Relaxed structures from a DFT study of pyridine adsorbed on a free monolayer of MoS2

They can include metastable forms and reference structures, such as a clean host or a free molecule. Learned potentials proposed many of the starting structures, and made any amorphous part.

A slab (C5H5Mo16NS32), relaxed in r2SCAN+rVV10 with the first atom held:
59
Lattice="12.6927 0 0 -6.3464 10.9922 0 0 0 24" pbc="T T F"
S 1.587 0.916 5
S 4.758 0.918 5.004
S 7.929 0.917 5.002
S 11.105 0.919 4.995
S 0 3.669 4.999
S 3.172 3.667 5.003
S 6.344 3.667 5.003
S 9.518 3.669 5
S -1.587 6.417 5.005
S 1.585 6.417 5.004
S 4.758 6.415 5.004
S 7.932 6.416 5.003
S -3.173 9.163 5.006
S -0.002 9.163 5.006
S 3.169 9.162 5.002
S 6.346 9.162 5.002
Mo 0 1.835 6.553
Mo 3.171 1.834 6.558
Mo 6.345 1.835 6.559
Mo 9.518 1.836 6.552
Mo -1.587 4.582 6.556
Mo 1.585 4.583 6.557
Mo 4.758 4.583 6.559
Mo 7.931 4.583 6.557
Mo -3.175 7.331 6.561
Mo -0.001 7.331 6.561
Mo 3.172 7.332 6.559
Mo 6.345 7.331 6.558
Mo -4.761 10.08 6.559
Mo -1.588 10.08 6.562
Mo 1.586 10.08 6.56
Mo 4.758 10.08 6.553
S 1.583 0.921 8.114
S 4.758 0.92 8.115
S 7.934 0.922 8.114
S 11.105 0.921 8.098
S 0 3.665 8.112
S 3.17 3.666 8.114
S 6.346 3.667 8.114
S 9.519 3.665 8.111
S -1.588 6.412 8.115
S 1.586 6.414 8.115
S 4.758 6.415 8.114
S 7.931 6.415 8.114
S -3.176 9.164 8.116
S 0 9.164 8.116
S 3.174 9.166 8.115
S 6.342 9.165 8.113
N -0.306 1.708 11.12
H -1.385 3.461 11.094
C 12.321 0.379 11.207
C 11.234 2.38 11.171
H -5.77 10.842 11.156
C 9.992 1.77 11.308
H 9.091 2.37 11.337
C 4.784 10.665 11.345
C 9.94 0.385 11.397
H 4.795 9.583 11.402
H 2.644 10.864 11.495

A slab (C5H5Mo16NS32), relaxed in r2SCAN+rVV10 with the first atom held:
59
Lattice="12.6927 0 0 -6.3464 10.9922 0 0 0 24" pbc="T T F"
S 1.587 0.916 5
S 4.762 0.919 5
S 7.935 0.919 5.001
S 11.107 0.919 5.001
S -0.001 3.665 4.998
S 3.176 3.665 4.997
S 6.349 3.666 5.002
S 9.52 3.666 5.002
S -1.588 6.412 4.998
S 1.588 6.414 4.991
S 4.763 6.413 4.997
S 7.934 6.413 5.001
S -3.173 9.162 5
S 0.001 9.164 4.996
S 3.175 9.164 4.996
S 6.348 9.162 5
Mo 1.588 4.582 6.549
Mo 0.001 7.33 6.548
Mo 3.176 7.331 6.549
Mo 0.001 1.834 6.555
Mo 3.174 1.834 6.554
Mo 6.348 1.834 6.557
Mo 9.521 1.834 6.558
Mo -1.585 4.582 6.556
Mo 4.761 4.583 6.554
Mo 7.934 4.582 6.558
Mo -3.172 7.33 6.555
Mo 6.347 7.33 6.555
Mo -4.759 10.077 6.556
Mo -1.585 10.078 6.553
Mo 1.589 10.077 6.553
Mo 4.761 10.078 6.554
S 1.588 0.918 8.111
S 4.76 0.917 8.11
S 7.934 0.915 8.112
S 11.108 0.917 8.112
S 0.005 3.668 8.11
S 3.172 3.668 8.108
S 6.346 3.667 8.112
S 9.522 3.667 8.113
S -1.582 6.416 8.11
S 1.588 6.415 8.094
S 4.758 6.416 8.11
S 7.934 6.415 8.112
S -3.171 9.162 8.111
S 0.002 9.16 8.107
S 3.175 9.159 8.109
S 6.346 9.161 8.111
N 2.859 7.174 11.133
H 1.751 8.908 11.116
H 3.773 5.331 11.156
C 2.815 5.843 11.201
C 1.695 7.825 11.179
C 1.636 5.114 11.316
C 0.462 7.192 11.292
H -0.451 7.776 11.316
H 1.665 4.032 11.359
H -0.509 5.274 11.441
C 0.433 5.806 11.362

A slab (C5H5Mo16NS32), relaxed in r2SCAN+rVV10 with the first atom held:
59
Lattice="12.6927 0 0 -6.3464 10.9922 0 0 0 24" pbc="T T F"
S 1.587 0.916 5
S 4.757 0.914 4.995
S 7.933 0.915 4.989
S 11.108 0.915 4.995
S -0.001 3.663 4.999
S 3.172 3.663 4.998
S 6.346 3.666 4.995
S 9.519 3.665 4.996
S -1.589 6.411 4.999
S 1.585 6.41 4.997
S 4.76 6.412 4.998
S 7.933 6.412 5
S -3.175 9.159 5
S -0.004 9.158 4.994
S 3.175 9.158 4.994
S 6.347 9.16 5
Mo 6.346 1.831 6.546
Mo 9.52 1.831 6.548
Mo 1.586 10.075 6.546
Mo -0.001 1.831 6.554
Mo 3.173 1.832 6.553
Mo -1.588 4.579 6.554
Mo 1.585 4.579 6.554
Mo 4.759 4.579 6.552
Mo 7.933 4.578 6.553
Mo -3.174 7.327 6.555
Mo -0.001 7.327 6.552
Mo 3.172 7.327 6.551
Mo 6.346 7.327 6.555
Mo -4.76 10.076 6.556
Mo -1.587 10.075 6.552
Mo 4.759 10.077 6.552
S 1.586 0.916 8.11
S 4.762 0.917 8.107
S 7.932 0.914 8.091
S 11.102 0.916 8.109
S -0.002 3.663 8.11
S 3.173 3.663 8.109
S 6.346 3.66 8.107
S 9.518 3.659 8.109
S -1.587 6.41 8.11
S 1.585 6.412 8.108
S 4.758 6.411 8.108
S 7.932 6.409 8.11
S -3.172 9.16 8.11
S 0.002 9.16 8.106
S 3.17 9.161 8.105
S 6.344 9.161 8.11
C 9.042 0.214 11.213
N 9.098 1.547 11.191
C 7.937 2.205 11.217
H 8.003 3.289 11.191
H 3.651 10.688 11.185
C 6.655 0.191 11.289
C 6.697 1.578 11.266
H 5.788 2.168 11.276
H 1.528 9.401 11.27
C 1.508 10.484 11.262
H -0.639 10.657 11.316
